Relaxed structures from a DFT study of interstitial H near the interface of amorphous HfO2 on amorphous InGa3Zn2O8

They can include metastable forms and reference structures, such as a clean host or a free molecule. Learned potentials proposed many of the starting structures, and made any amorphous part.

A periodic cell (Ga30HHf40In10O160Zn20, charge +1), relaxed in r2SCAN:
261
Lattice="11 0 0 0 11 0 0 0 25.96" pbc="T T T"
O 6.249 8.42 0.024
Ga 0.85 4.85 0.19
O 0.62 1.325 0.364
Ga 1.804 9.34 0.581
O 4.496 5.746 0.732
O 4.24 10.991 0.656
O 0.574 7.993 0.787
O 10.239 5.813 0.946
O 3.442 8.462 0.927
Zn 4.747 1.889 0.995
In 9.734 2.449 1.101
O 7.669 9.989 1.314
Zn 7.266 0.879 1.708
O 1.815 5.494 1.683
O 7.167 5.87 1.7
Zn 7.065 7.977 1.793
In 9.754 9.839 1.86
O 1.009 10.356 1.939
Ga 1.386 1.287 2.133
O 6.207 2.618 2.131
Zn 5.707 4.577 2.088
Ga 4.492 9.774 2.098
O 3.137 2.026 2.177
Ga 0.498 6.767 2.273
O 9.03 7.799 2.316
O 0.565 3.024 2.379
O 9.318 0.877 2.478
O 8.861 3.718 2.547
Ga 8.874 5.598 2.532
In 3.451 6.765 2.483
Zn 2.628 3.839 2.703
O 5.219 8.077 2.864
O 5.748 0.061 2.979
O 1.687 7.859 3.159
O 4.235 4.899 3.374
O 3.322 10.168 3.471
Zn 7.539 2.849 3.637
O 10.57 5.792 3.554
Zn 4.034 1.007 3.713
Ga 1.486 9.665 3.744
Ga 0.162 4.069 3.89
O 10.289 9.65 3.996
O 1.16 0.756 4.064
O 8.15 6.06 4.275
In 10.073 0.809 4.519
In 9.054 7.949 4.49
Ga 6.732 10.655 4.463
O 1.894 4.273 4.557
Ga 5.448 7.882 4.717
O 7.098 8.89 4.674
O 8.002 0.986 4.929
O 3.455 6.893 4.872
O 10.227 2.974 5.033
O 6.578 3.565 5.089
Ga 3.465 5.044 5.171
O 3.669 1.979 5.267
Ga 7.204 5.189 5.547
O 1.614 9.321 5.6
O 5.883 6.434 5.721
O 5.858 0.238 5.973
In 1.898 1.236 6.026
Ga 2.751 8.021 6.127
Zn 5.054 2.894 6.179
O 4.569 8.687 6.337
O 9.733 7.898 6.452
O 10.813 0.33 6.555
Zn 0.007 9.318 6.691
Ga 7.444 1.1 6.768
Ga 10.44 3.402 6.807
O 4.071 4.525 6.846
Ga 4.738 10.372 7.117
O 1.053 2.656 7.313
O 7.937 5.186 7.264
O 10.535 5.151 7.291
O 3.032 0.014 7.398
Zn 5.654 7.227 7.42
O 6.309 2.321 7.571
O 9.087 2.314 7.568
Ga 9.118 6.613 7.62
O 2.037 7.429 7.713
O 8.316 10.751 7.775
Ga 9.925 0.633 8.209
O 7.406 7.642 8.231
Zn 0.931 5.879 8.278
O 5.783 10.4 8.611
In 7.69 3.604 8.671
O 0.392 9.824 8.659
Ga 4.206 4.661 8.784
O 4.55 6.65 8.891
Ga 7.448 9.417 8.854
Ga 2.199 10.334 8.904
Zn 1.77 2.658 9.02
O 3.771 2.861 9.147
Zn 5.466 1.527 9.178
O 10.204 6.904 9.208
Ga 2.855 7.388 9.45
O 6.015 4.618 9.594
O 2.372 5.462 9.598
O 3.467 9.175 9.574
O 1.951 0.775 9.975
O 9.914 1.013 10.041
Ga 10.72 8.692 10.011
O 7.18 2.044 10.08
O 8.947 9.337 10.127
In 6.334 6.641 10.19
O 8.87 4.162 10.439
O 6.428 8.831 10.487
O 1.341 7.841 10.598
Ga 9.563 5.874 10.676
Ga 4.868 9.884 10.68
O 4.847 0.706 10.787
O 1.139 3.144 10.764
Ga 8.307 0.926 11.007
Zn 0.491 0.45 11.144
In 3.319 1.997 11.204
O 8.158 6.862 11.191
Ga 1.854 4.808 11.411
Zn 7.218 3.47 11.536
O 3.554 4.027 11.685
O 10.983 5.328 11.69
Ga 7.959 8.805 11.687
O 5.086 6.689 11.87
O 0.091 9.609 11.856
In 10.269 3.146 12.004
O 7.693 10.68 12.21
O 4.516 9.371 12.396
O 8.349 2.103 12.497
Ga 4.746 5.064 12.522
Ga 1.148 8.05 12.49
O 10.983 1.297 12.825
O 2.12 6.333 12.818
O 2.822 0.945 12.934
O 6.257 4.136 12.978
Zn 5.701 8.063 13.187
O 1.303 3.737 13.33
O 10.602 7.417 13.411
O 7.602 8.253 13.387
Zn 10.378 10.405 13.465
Zn 3.455 10.225 13.639
O 9.722 4.194 13.812
Hf 0.259 5.527 13.866
Hf 7.422 0.809 14.071
Hf 1.563 1.955 14.085
O 2.116 8.626 14.062
O 4.31 5.24 14.373
Zn 8.938 7.466 14.526
O 5.734 2.027 14.693
Hf 3.195 6.927 14.694
O 8.924 10.675 14.726
Hf 5.755 4.019 15.034
O 4.939 7.941 14.972
O 0.533 10.78 15.056
O 8.473 2.136 15.332
O 6.13 10.615 15.27
O 1.677 5.676 15.363
O 3.038 2.441 15.493
O 3.309 10.572 15.549
O 7.343 5.06 15.605
O 10.089 5.948 15.62
O 0.404 2.19 15.751
Hf 9.149 4.084 15.8
Hf 9.945 0.843 16.094
Hf 4.607 0.991 16.092
O 7.973 7.88 16.159
Hf 1.576 9.456 16.153
Hf 6.189 8.86 16.405
O 2.734 7.675 16.591
O 0.011 8.1 16.707
O 5.427 3.943 17.035
Hf 1.833 2.977 17.138
O 10.969 4.11 17.062
Hf 0.701 6.197 17.071
O 5.502 7.163 17.546
O 10.125 10.374 17.488
O 5.947 1.198 17.603
O 8.459 4.27 17.731
Hf 9.155 8.491 17.737
Hf 6.861 5.598 17.803
O 9.519 1.818 17.881
O 3.497 1.865 17.884
O 4.963 9.683 17.934
O 7.513 9.703 17.897
O 2.119 10.074 17.927
O 2.2 4.802 18.012
Hf 3.735 8.034 18.407
O 1.048 1.77 18.563
O 8.241 6.85 18.708
Hf 5.276 2.831 18.795
Hf 10.063 3.625 18.897
O 10.768 5.752 18.916
O 1.69 7.46 18.938
Hf 10.065 0.393 19.244
Hf 6.406 10.931 19.187
Hf 2.669 0.507 19.305
O 6.106 4.736 19.44
O 10.181 8.45 19.533
O 3.853 6.418 19.673
O 6.917 2.077 19.787
Hf 1.79 5.582 19.909
O 4.623 0.919 19.981
O 3.255 9.377 20.085
O 8.363 10.786 20.147
O 0.759 10.779 20.21
O 0.737 3.878 20.328
O 8.882 4.516 20.291
O 9.861 2.06 20.449
O 4.183 3.433 20.432
Hf 9.463 6.495 20.418
Hf 1.077 8.755 20.407
O 6.106 9.752 20.926
O 2.366 1.584 21.133
Hf 4.746 5.308 21.184
Hf 7.594 3.259 21.265
O 0.406 6.83 21.256
O 8.136 7.751 21.38
Hf 0.556 2.255 21.517
O 2.647 5.585 21.75
Hf 7.962 9.672 21.837
Hf 4.341 9.03 21.886
Hf 4.206 1.999 21.997
O 6.646 4.916 21.992
O 5.293 7.182 22.001
O 10.321 9.394 21.983
O 2.272 8.435 22.147
H 10.318 8.461 22.26
O 6.223 2.13 22.499
O 9.132 5.749 22.512
O 4.231 10.953 22.529
O 8.695 2.791 22.908
O 4.238 3.962 22.906
Hf 7.217 6.697 22.965
O 0.484 3.464 23.105
Hf 1.631 6.75 23.073
O 0.41 0.927 23.238
O 7.051 8.759 23.478
O 8.717 10.696 23.514
Hf 9.676 4.338 23.819
O 0.24 8.19 23.93
Hf 10.728 10.181 23.922
O 3.151 1.695 24.022
O 4.209 8.915 24.031
Hf 7.083 2.235 24.408
O 3.087 6.361 24.404
O 0.286 5.793 24.51
O 5.776 5.975 24.464
Hf 3.91 10.854 24.564
O 6.058 0.312 24.694
Hf 1.266 2.197 24.665
Hf 4.135 4.492 24.79
O 8.386 6.757 24.768
O 1.836 10.258 24.948
O 8.015 3.992 24.989
Hf 7.479 9.966 25.161
O 5.411 3.01 25.406
Hf 10.162 7.34 25.429
Hf 4.616 7.458 25.381
O 10.658 3.495 25.512
O 2.318 3.83 25.465
O 9.648 9.456 25.591
Zn 7.207 5.521 25.802
O 8.2 1.317 25.867

A periodic cell (Ga30HHf40In10O160Zn20, charge +1), relaxed in r2SCAN:
261
Lattice="11 0 0 0 11 0 0 0 25.96" pbc="T T T"
O 6.167 8.505 0.088
Ga 0.853 4.878 0.188
O 0.604 1.304 0.308
O 4.492 5.725 0.731
Ga 1.821 9.33 0.68
O 4.116 10.953 0.708
Zn 4.785 1.861 0.935
O 10.276 5.876 0.918
O 0.326 8.219 0.878
O 3.404 8.396 0.935
In 9.722 2.436 1.08
O 7.769 9.933 1.337
O 1.797 5.555 1.673
O 7.163 5.834 1.663
Zn 7.311 0.846 1.755
Zn 7.06 7.941 1.775
In 9.808 9.782 1.887
O 1.067 10.42 1.977
Ga 1.405 1.312 2.106
O 3.153 2.043 2.149
Zn 5.688 4.552 2.068
Ga 4.501 9.746 2.11
O 6.191 2.602 2.154
O 0.577 3.031 2.341
Ga 0.457 6.805 2.274
O 8.987 7.739 2.38
O 9.367 0.859 2.478
O 8.883 3.731 2.536
In 3.445 6.751 2.495
Ga 8.85 5.621 2.553
Zn 2.634 3.844 2.692
O 5.786 0.03 2.948
O 5.216 8.053 2.872
O 1.682 7.909 3.1
O 4.231 4.894 3.378
O 10.566 5.789 3.547
O 3.37 10.155 3.521
Zn 7.539 2.877 3.619
Zn 4.053 1.024 3.675
Ga 1.522 9.698 3.776
Ga 0.149 4.061 3.863
O 10.293 9.632 4.009
O 1.178 0.768 4.085
O 8.14 6.039 4.305
In 10.084 0.8 4.521
O 1.882 4.259 4.538
In 9.028 7.943 4.526
Ga 6.732 10.642 4.465
Ga 5.434 7.871 4.726
O 7.078 8.878 4.711
O 8.01 0.96 4.93
O 3.417 6.876 4.867
O 10.227 2.97 5.021
O 6.599 3.54 5.106
O 3.684 1.995 5.236
Ga 3.45 5.026 5.172
Ga 7.186 5.176 5.57
O 1.608 9.3 5.614
O 5.851 6.412 5.726
O 5.845 0.24 5.961
In 1.916 1.272 6.023
Ga 2.741 8 6.141
Zn 5.058 2.886 6.178
O 4.556 8.672 6.343
O 9.724 7.9 6.474
O 10.815 0.334 6.565
Zn -0.001 9.323 6.697
Ga 7.439 1.098 6.759
Ga 10.434 3.405 6.795
O 4.057 4.509 6.849
Ga 4.731 10.366 7.106
O 1.057 2.679 7.307
O 7.92 5.187 7.284
O 10.522 5.151 7.293
O 3.03 0.022 7.389
Zn 5.648 7.223 7.425
O 6.305 2.311 7.576
O 9.083 2.318 7.561
Ga 9.111 6.607 7.633
O 2.028 7.411 7.723
O 8.306 10.753 7.776
Ga 9.915 0.637 8.206
O 7.396 7.64 8.236
Zn 0.921 5.864 8.289
O 5.774 10.393 8.603
In 7.686 3.595 8.677
O 0.392 9.815 8.663
Ga 4.201 4.653 8.788
O 4.543 6.641 8.895
Ga 7.441 9.416 8.854
Ga 2.195 10.333 8.892
Zn 1.762 2.655 9.021
Zn 5.461 1.514 9.178
O 3.766 2.854 9.151
O 10.199 6.897 9.218
Ga 2.848 7.38 9.456
O 6.01 4.609 9.604
O 2.366 5.452 9.606
O 3.46 9.17 9.566
O 1.945 0.771 9.967
O 9.907 1.011 10.038
Ga 10.717 8.686 10.014
O 7.173 2.038 10.085
O 8.943 9.333 10.127
In 6.328 6.636 10.193
O 8.867 4.158 10.445
O 6.422 8.83 10.49
O 1.338 7.835 10.604
Ga 9.558 5.87 10.687
Ga 4.856 9.876 10.679
O 4.841 0.697 10.789
O 1.136 3.136 10.765
Ga 8.305 0.923 11.011
Zn 0.484 0.441 11.135
In 3.312 1.989 11.205
O 8.151 6.859 11.196
Ga 1.853 4.797 11.416
Zn 7.209 3.469 11.535
O 3.553 4.017 11.694
O 10.981 5.323 11.693
Ga 7.956 8.804 11.689
O 5.08 6.682 11.873
O 0.085 9.605 11.861
In 10.262 3.147 12.005
O 7.696 10.678 12.215
O 4.5 9.358 12.394
O 8.341 2.103 12.5
Ga 4.743 5.057 12.53
Ga 1.145 8.047 12.493
O 10.969 1.292 12.812
O 2.121 6.327 12.822
O 2.809 0.933 12.931
O 6.266 4.146 12.985
Zn 5.698 8.06 13.181
O 1.298 3.728 13.327
O 10.6 7.408 13.413
O 7.599 8.252 13.39
Zn 10.378 10.409 13.47
Zn 3.444 10.217 13.639
O 9.72 4.195 13.816
Hf 0.266 5.521 13.87
Hf 7.423 0.814 14.073
Hf 1.543 1.938 14.082
O 2.107 8.624 14.065
O 4.32 5.238 14.385
Zn 8.942 7.462 14.522
O 5.73 2.037 14.698
Hf 3.199 6.928 14.694
O 8.928 10.682 14.731
Hf 5.778 4.03 15.04
O 4.947 7.94 14.971
O 0.552 10.811 15.059
O 8.461 2.139 15.34
O 6.129 10.617 15.259
O 1.687 5.672 15.367
O 3.015 2.418 15.486
O 7.367 5.063 15.617
O 10.104 5.941 15.626
O 3.311 10.557 15.554
O 0.363 2.231 15.733
Hf 9.172 4.073 15.809
Hf 9.941 0.852 16.105
Hf 4.6 0.989 16.083
O 7.999 7.894 16.158
Hf 1.574 9.463 16.162
Hf 6.207 8.864 16.391
O 2.747 7.685 16.584
O 0.016 8.1 16.718
O 5.439 3.97 17.048
Hf 1.828 2.979 17.126
O 10.978 4.119 17.085
Hf 0.705 6.198 17.073
O 5.531 7.158 17.538
O 10.147 10.373 17.483
O 5.935 1.198 17.591
O 8.474 4.274 17.74
Hf 9.162 8.502 17.744
Hf 6.881 5.588 17.817
O 9.521 1.811 17.889
O 3.497 1.875 17.872
O 4.979 9.675 17.92
O 7.526 9.72 17.886
O 2.107 10.075 17.941
O 2.217 4.797 18.008
Hf 3.77 8.021 18.391
O 1.059 1.76 18.541
O 8.255 6.871 18.72
Hf 5.265 2.832 18.79
Hf 10.071 3.631 18.913
O 10.784 5.778 18.93
O 1.719 7.447 18.911
Hf 6.406 10.942 19.179
Hf 10.062 0.366 19.259
Hf 2.66 0.527 19.302
O 6.163 4.706 19.474
O 10.195 8.518 19.572
O 3.884 6.413 19.662
O 6.914 2.082 19.754
Hf 1.798 5.567 19.894
O 4.611 0.936 19.971
O 3.275 9.365 20.065
O 8.343 10.805 20.148
O 0.762 10.767 20.239
O 0.746 3.877 20.329
O 8.907 4.551 20.3
O 9.89 2.053 20.417
O 4.182 3.461 20.428
Hf 9.463 6.558 20.443
Hf 1.135 8.742 20.358
O 6.079 9.793 20.937
O 2.351 1.601 21.129
Hf 7.544 3.334 21.202
Hf 4.742 5.333 21.206
O 0.42 6.884 21.247
O 8.152 7.839 21.414
Hf 0.537 2.254 21.53
O 2.656 5.606 21.732
Hf 4.328 9.056 21.887
Hf 7.888 9.831 21.921
Hf 4.187 2.027 22.001
O 6.642 4.975 22.005
O 5.295 7.225 22.018
O 2.269 8.473 22.139
O 10.101 9.59 22.238
H 10.15 8.624 22.272
O 6.199 2.179 22.445
O 9.151 5.808 22.502
O 4.225 10.979 22.54
O 8.73 2.853 22.783
O 4.219 3.978 22.904
Hf 7.246 6.747 22.954
O 0.486 3.501 23.098
Hf 1.655 6.759 23.066
O 0.391 0.959 23.264
O 8.148 0.161 23.48
O 7.136 8.772 23.566
Hf 9.664 4.359 23.791
O 3.123 1.698 24.036
O 0.348 8.194 23.952
O 4.218 8.931 24.037
Hf 10.975 10.176 24.07
Hf 7.215 2.056 24.261
O 3.093 6.371 24.396
O 0.292 5.812 24.489
O 5.793 5.983 24.48
Hf 3.926 10.87 24.584
Hf 1.262 2.272 24.659
O 5.93 0.352 24.834
Hf 4.188 4.458 24.813
O 8.401 6.66 24.782
O 8.035 3.873 24.93
O 1.847 10.192 24.994
Hf 7.431 10.021 25.203
O 5.441 2.99 25.377
Hf 10.149 7.34 25.369
Hf 4.613 7.443 25.371
O 9.559 9.499 25.351
O 10.651 3.532 25.514
O 2.33 3.861 25.483
Zn 7.21 5.37 25.777
O 8.181 1.276 25.939

A periodic cell (Ga30HHf40In10O160Zn20, charge +1), relaxed in r2SCAN:
261
Lattice="11 0 0 0 11 0 0 0 25.96" pbc="T T T"
O 6.324 8.351 0.01
Ga 0.902 4.857 0.196
O 0.645 1.316 0.35
Ga 1.825 9.311 0.54
O 0.718 7.862 0.642
O 4.231 10.978 0.649
O 4.529 5.724 0.738
O 3.485 8.448 0.911
Zn 4.746 1.875 0.974
O 10.243 5.763 0.997
In 9.717 2.456 1.082
O 7.65 9.958 1.362
Zn 7.249 0.87 1.722
O 1.829 5.469 1.717
O 7.192 5.865 1.713
Zn 7.091 7.953 1.806
In 9.751 9.886 1.842
O 0.99 10.311 1.895
Ga 1.385 1.277 2.113
O 6.194 2.608 2.14
Zn 5.715 4.569 2.116
Ga 4.491 9.765 2.089
O 3.14 2.012 2.171
O 9.147 7.802 2.205
Ga 0.494 6.75 2.269
O 0.56 3.009 2.381
O 9.319 0.892 2.476
Ga 8.887 5.543 2.548
In 3.457 6.761 2.471
O 8.85 3.682 2.566
Zn 2.647 3.818 2.715
O 5.228 8.069 2.861
O 5.74 0.054 2.984
O 1.667 7.865 3.121
O 4.24 4.901 3.383
O 3.311 10.157 3.451
O 10.577 5.778 3.577
Zn 4.032 0.996 3.704
Zn 7.528 2.81 3.655
Ga 1.477 9.664 3.722
Ga 0.185 4.054 3.895
O 1.16 0.735 4.035
O 10.278 9.659 3.983
O 8.144 6.091 4.25
In 10.076 0.819 4.515
In 9.098 7.945 4.453
Ga 6.746 10.647 4.455
O 1.911 4.245 4.57
O 7.131 8.882 4.632
Ga 5.467 7.891 4.707
O 8.001 0.998 4.918
O 3.437 6.897 4.858
O 10.239 2.969 5.039
O 6.569 3.587 5.077
Ga 3.467 5.056 5.172
O 3.68 1.95 5.272
Ga 7.21 5.205 5.534
O 1.609 9.321 5.58
O 5.88 6.439 5.712
O 5.879 0.22 5.97
In 1.897 1.223 6.016
Ga 2.755 8.032 6.118
Zn 5.052 2.901 6.173
O 4.577 8.692 6.319
O 9.746 7.893 6.43
O 10.816 0.329 6.542
Zn 0.011 9.317 6.687
Ga 7.451 1.097 6.769
Ga 10.45 3.401 6.813
O 4.074 4.531 6.844
Ga 4.742 10.374 7.112
O 7.947 5.192 7.246
O 1.059 2.641 7.313
O 10.543 5.15 7.293
O 3.031 0.002 7.392
Zn 5.658 7.232 7.415
O 6.314 2.323 7.56
O 9.092 2.313 7.566
Ga 9.124 6.621 7.609
O 2.04 7.448 7.708
O 8.328 10.75 7.769
Ga 9.938 0.631 8.21
O 7.411 7.65 8.22
Zn 0.932 5.896 8.276
O 5.789 10.409 8.604
In 7.695 3.61 8.662
O 0.387 9.843 8.655
Ga 4.21 4.67 8.781
O 4.552 6.661 8.884
Ga 7.451 9.423 8.851
Ga 2.201 10.342 8.908
Zn 1.776 2.663 9.019
O 3.776 2.87 9.143
Zn 5.471 1.535 9.172
O 10.206 6.918 9.198
Ga 2.857 7.4 9.447
O 6.02 4.629 9.579
O 2.374 5.476 9.593
O 3.473 9.184 9.574
O 1.957 0.783 9.977
O 9.919 1.02 10.043
Ga 10.72 8.708 10.012
O 7.184 2.051 10.075
O 8.947 9.348 10.127
In 6.335 6.649 10.188
O 8.87 4.172 10.43
O 6.431 8.841 10.482
O 1.342 7.86 10.592
Ga 9.564 5.883 10.665
Ga 4.872 9.893 10.683
O 4.849 0.715 10.781
O 1.139 3.155 10.759
Ga 8.31 0.934 11.009
Zn 0.497 0.467 11.152
In 3.327 2.011 11.204
O 8.16 6.872 11.183
Ga 1.852 4.823 11.406
Zn 7.221 3.478 11.535
O 3.553 4.045 11.674
O 10.984 5.342 11.679
Ga 7.959 8.814 11.687
O 5.09 6.706 11.866
O 0.092 9.627 11.855
In 10.273 3.154 12.002
O 7.699 10.689 12.215
O 4.521 9.385 12.399
O 8.354 2.113 12.495
Ga 4.742 5.082 12.516
Ga 1.149 8.069 12.489
O 10.994 1.311 12.836
O 2.117 6.353 12.811
O 2.832 0.97 12.939
O 6.242 4.136 12.968
Zn 5.699 8.074 13.199
O 1.304 3.756 13.327
O 10.598 7.438 13.403
O 7.601 8.259 13.383
Zn 10.378 10.418 13.473
Zn 3.465 10.245 13.641
O 9.72 4.209 13.798
Hf 0.252 5.548 13.854
Hf 7.426 0.815 14.082
Hf 1.577 1.982 14.092
O 2.118 8.643 14.064
O 4.298 5.259 14.363
Zn 8.934 7.49 14.535
O 5.741 2.034 14.695
Hf 3.187 6.944 14.701
O 8.924 10.684 14.742
Hf 5.731 4.027 15.029
O 4.927 7.962 14.979
O 0.516 10.772 15.069
O 8.487 2.149 15.335
O 6.129 10.627 15.285
O 1.662 5.694 15.352
O 3.053 2.478 15.499
O 3.309 10.599 15.543
O 7.317 5.082 15.582
O 10.07 5.975 15.604
O 0.437 2.169 15.773
Hf 9.122 4.112 15.781
Hf 9.948 0.851 16.115
Hf 4.61 1.012 16.104
O 7.958 7.907 16.164
Hf 1.581 9.471 16.157
Hf 6.173 8.874 16.432
O 2.708 7.678 16.605
O 10.998 8.125 16.713
O 5.418 3.932 17.023
O 10.954 4.122 17.036
Hf 0.677 6.218 17.055
Hf 1.835 2.993 17.15
O 5.472 7.179 17.548
O 10.117 10.395 17.524
O 5.94 1.192 17.624
O 8.437 4.279 17.704
Hf 6.844 5.631 17.788
Hf 9.144 8.508 17.751
O 9.516 1.832 17.901
O 3.493 1.88 17.898
O 7.496 9.707 17.92
O 2.17 10.095 17.911
O 2.184 4.837 18.005
O 4.955 9.692 17.976
Hf 3.692 8.078 18.432
O 1.043 1.792 18.58
O 8.234 6.855 18.68
Hf 5.28 2.839 18.794
Hf 10.043 3.649 18.875
O 10.754 5.778 18.89
O 1.658 7.52 18.987
Hf 6.396 10.929 19.228
Hf 10.064 0.42 19.278
Hf 2.651 0.513 19.326
O 6.055 4.782 19.409
O 10.147 8.452 19.565
O 3.832 6.463 19.7
O 6.912 2.091 19.795
Hf 1.783 5.626 19.89
O 4.611 0.918 20.009
O 3.221 9.389 20.136
O 8.35 10.81 20.148
O 8.843 4.526 20.247
O 0.772 10.775 20.189
O 0.714 3.925 20.303
O 4.19 3.428 20.429
Hf 9.458 6.499 20.415
O 9.839 2.099 20.486
Hf 0.999 8.762 20.512
O 6.13 9.742 20.977
O 2.34 1.627 21.157
Hf 4.77 5.296 21.157
Hf 7.651 3.223 21.283
O 0.403 6.799 21.276
O 8.071 7.707 21.322
Hf 0.547 2.36 21.538
O 2.651 5.525 21.739
Hf 8.075 9.641 21.833
Hf 4.356 9.016 21.878
Hf 4.215 1.984 21.988
O 6.665 4.879 21.969
O 5.315 7.158 22.027
O 10.245 9.526 21.988
O 2.262 8.373 22.218
O 6.245 2.103 22.498
O 9.162 5.732 22.451
O 4.186 10.936 22.523
O 4.265 3.947 22.896
Hf 7.251 6.654 22.931
O 8.711 2.837 22.969
H 10.509 7.962 22.998
O 0.485 3.555 23.133
Hf 1.684 6.643 23.064
O 0.383 0.998 23.25
O 7.291 8.674 23.545
O 8.641 10.823 23.54
O 0.032 8.105 23.812
Hf 10.605 10.266 23.794
Hf 9.634 4.422 23.917
O 3.152 1.692 24.036
O 4.303 8.897 24.024
Hf 7.125 2.149 24.395
O 3.141 6.334 24.393
O 5.821 5.928 24.468
O 0.307 5.829 24.58
Hf 3.881 10.829 24.552
O 6.039 0.273 24.689
Hf 1.274 2.229 24.667
O 8.505 6.416 24.724
Hf 4.185 4.451 24.781
O 1.849 10.179 24.887
O 8.055 3.842 25.145
Hf 7.476 9.966 25.198
O 5.443 2.965 25.389
Hf 4.662 7.43 25.372
O 10.692 3.505 25.536
O 2.358 3.836 25.474
Hf 10.082 7.313 25.565
O 9.633 9.406 25.572
Zn 7.171 5.393 25.832
O 8.2 1.204 25.894
